Relaxed structures from a DFT study of the aqueous cleavage of the Hf-O bond of Hf(OH)3-OTi(OH)3 (a cluster model of doped or mixed HfO2) by HF with H3O⁺; 3 further explicit waters, its parts already together

They can include metastable forms and fragments. Learned potentials proposed many of the starting structures.

The reactants' complex (1 F, 16 H, 1 Hf, 11 O and 1 Ti atoms, charge +1, singlet), relaxed in B3LYP-D4 in a continuum of water:
30
pbc="F F F"
O -2.229 3.239 1.613
Ti -1.165 1.748 1.72
O -1.232 0.974 3.349
O 0.635 2.124 1.294
O -1.603 0.569 0.476
Hf -0.819 -0.98 -0.556
O -2.334 -1.569 -1.613
O -0.981 -2.329 1.025
O 0.562 -2.414 -1.641
F -1.054 -1.7 3.299
O 3.021 -1.331 -1.43
O -0.141 0.386 -2.179
O 1.166 -0.34 0.291
O 0.901 2.641 -1.389
H -2.435 3.792 2.385
H 3.338 -0.811 -2.187
H 1.22 2.586 1.915
H -2.981 -1.852 -2.265
H -1.02 -2.002 2.257
H 0.501 -3.36 -1.433
H 1.526 -2.174 -1.658
H -1.385 -3.2 0.898
H 3.789 -1.84 -1.124
H 0.375 3.417 -1.638
H 0.248 1.286 -1.92
H -0.73 0.524 -2.937
H 1.981 -0.524 -0.232
H -1.183 -0.013 3.42
H 0.824 2.576 -0.406
H 1.207 0.577 0.665

The products' complex (1 F, 16 H, 1 Hf, 11 O and 1 Ti atoms, charge +1, singlet), relaxed in B3LYP-D4 in a continuum of water:
30
pbc="F F F"
O -1.97 -1.884 0.621
Ti -0.585 -2.157 1.87
O -0.67 -3.624 2.638
O 1.066 -1.934 0.913
O -0.711 -0.706 3.089
Hf -0.392 1.95 -0.034
O -1.888 3.011 -0.626
O 0.705 2.154 -1.905
O 1.306 0.67 0.641
F 0.691 3.362 0.83
O 0.851 -1.626 -1.771
O -1.067 0.044 -0.916
O -1.385 1.372 1.801
O 2.481 0.403 -2.516
H -2.626 -2.539 0.339
H -1.121 0.563 2.386
H 1.852 -2.449 1.153
H -2.647 3.533 -0.901
H 0.243 2.455 -2.704
H 2.012 1.019 1.205
H 1.292 -0.333 0.747
H 1.429 1.486 -2.188
H -0.89 -0.782 4.038
H 0.978 -1.902 -0.826
H -0.388 -0.507 -1.394
H -1.553 -0.63 -0.347
H -2.334 1.537 1.915
H 0.633 -2.428 -2.27
H 2.705 0.372 -3.458
H 1.983 -0.432 -2.328

An intermediate (1 F, 16 H, 1 Hf, 11 O and 1 Ti atoms, charge +1, singlet), relaxed in B3LYP-D4 in a continuum of water:
30
pbc="F F F"
O 3.007 -1.044 0.133
Ti 1.742 -1.403 -1.169
O 2.383 -2.599 -2.366
O 1.25 0.19 -2.035
O 0.275 -1.946 -0.362
Hf -1.402 -1.135 0.46
O -1.418 -2.048 2.175
O -1.405 0.136 -1.427
O -2.981 0.402 1.009
F -2.799 -2.221 -0.441
O -2.111 2.56 -0.405
O -0.185 0.492 1.337
O 2.008 -0.329 2.558
O 0.671 2.356 -0.39
H 3.962 -1.101 -0.033
H 1.974 -3.437 -2.638
H 1.585 0.392 -2.924
H -1.385 -2.394 3.071
H -0.503 0.232 -1.824
H -3.909 0.191 0.815
H -2.559 3.336 -0.775
H -1.154 2.776 -0.359
H -2.805 1.299 0.621
H -1.751 1.051 -1.303
H 0.613 0.183 1.864
H 0.137 1.228 0.749
H 1.859 -1.123 3.095
H 2.467 -0.648 1.741
H 1.428 2.901 -0.129
H 1.008 1.705 -1.05

An intermediate (1 F, 16 H, 1 Hf, 11 O and 1 Ti atoms, charge +1, singlet), relaxed in B3LYP-D4 in a continuum of water:
30
pbc="F F F"
O 2.272 2.059 2.543
Ti 1.759 1.537 0.85
O 0.115 2.301 0.268
O 2.949 1.767 -0.31
O 1.325 -0.346 0.68
Hf 0.863 -1.443 -1.175
O 2.585 -0.3 -1.907
O -0.939 -2.161 -0.14
O 0.401 -2.144 -2.917
F 1.874 -2.986 -0.48
O -2.843 -0.406 -0.76
O -2.049 1.054 1.418
O -0.397 0.378 -1.622
O -0.689 -1.141 2.305
H 3.154 2.391 2.77
H 0.052 3.173 -0.152
H 2.841 0.536 -1.396
H 2.669 -0.115 -2.857
H -0.906 -2.008 0.845
H 0.129 -2.319 -3.823
H -0.795 -1.44 3.221
H -2.78 0.162 0.048
H -1.772 -1.691 -0.425
H 0.758 -0.663 1.43
H -2.593 1.647 1.958
H -1.321 1.611 1.045
H -0.261 1.148 -1.006
H -1.366 0.19 -1.58
H -3.777 -0.449 -1.013
H -1.259 -0.341 2.183
